Relaxed point defects in CsTeNbO6 (Imma)

Each is one defect in a periodic cell, named by the atoms that it adds and removes. Nearby atoms may have rearranged, and its site needn't be the most stable one. Unless it was free, the lattice is the bulk crystal's, which may come from another functional.

One O vacancy (Cs8Nb8O47Te8), relaxed in PBEsol:
71
Lattice="-7.3617 7.2531 0 -14.7234 0 0 -14.7234 14.5062 10.3512" pbc="T T T"
Te -7.466 3.596 0.028
Te -14.775 7.217 0.022
Te -7.399 7.288 0.077
O -14.737 5.395 0.764
O -7.502 5.352 0.789
O -9.139 7.699 1.102
O -13.408 3.076 1.215
O -8.91 3.091 1.22
Cs -18.378 5.291 1.236
Cs -11.106 5.417 1.244
O -16.128 3.22 1.312
O -6.131 3.167 1.337
O -16.181 7.57 1.288
O -13.448 7.62 1.336
O -18.611 8.829 1.885
O -11.178 9.126 1.962
Nb -9.29 8.968 2.506
Nb -16.632 8.988 2.584
Nb -12.948 9.051 2.619
Nb -20.248 9.188 2.717
O -22.106 8.694 2.902
O -14.879 9.03 3.252
O -17.247 10.42 3.826
O -17.165 7.624 3.9
O -12.487 7.634 3.936
O -9.751 7.611 3.875
O -19.92 7.666 3.948
O -24.451 10.408 3.892
O -12.513 10.416 3.976
O -19.944 10.518 3.983
Cs -14.793 12.62 4.015
Cs -22.225 12.789 3.964
O -25.842 12.658 4.411
O -18.473 12.66 4.447
Te -11.072 10.845 5.183
Te -18.437 10.875 5.243
Te -25.873 14.461 5.188
Te -18.452 14.483 5.187
O -18.516 9.046 5.915
O -11.042 9.03 5.945
O -17.006 11.237 6.418
O -24.38 11.295 6.405
O -17.042 14.044 6.412
O -24.45 14.096 6.425
O -12.392 11.249 6.492
O -19.811 11.263 6.494
O -27.211 14.062 6.46
O -19.804 14.085 6.476
Cs -29.462 16.272 6.46
Cs -22.039 16.331 6.514
O -14.718 12.611 7.108
O -22.088 12.697 7.136
Nb -23.881 12.698 7.704
Nb -16.474 12.696 7.745
Nb -20.189 12.693 7.847
Nb -27.56 12.658 7.883
O -25.762 12.676 8.423
O -18.399 12.682 8.407
O -28.063 14.087 9.056
O -23.477 14.108 9.067
O -20.719 14.09 9.135
O -16.021 14.051 9.051
Cs -25.753 16.31 9.054
Cs -18.369 16.271 9.1
O -23.514 18.486 9.051
O -20.756 18.508 9.149
O -30.91 18.602 9.111
O -28.105 18.556 9.114
O -29.614 16.375 9.501
O -22.131 16.288 9.641
Te -29.526 18.103 10.325
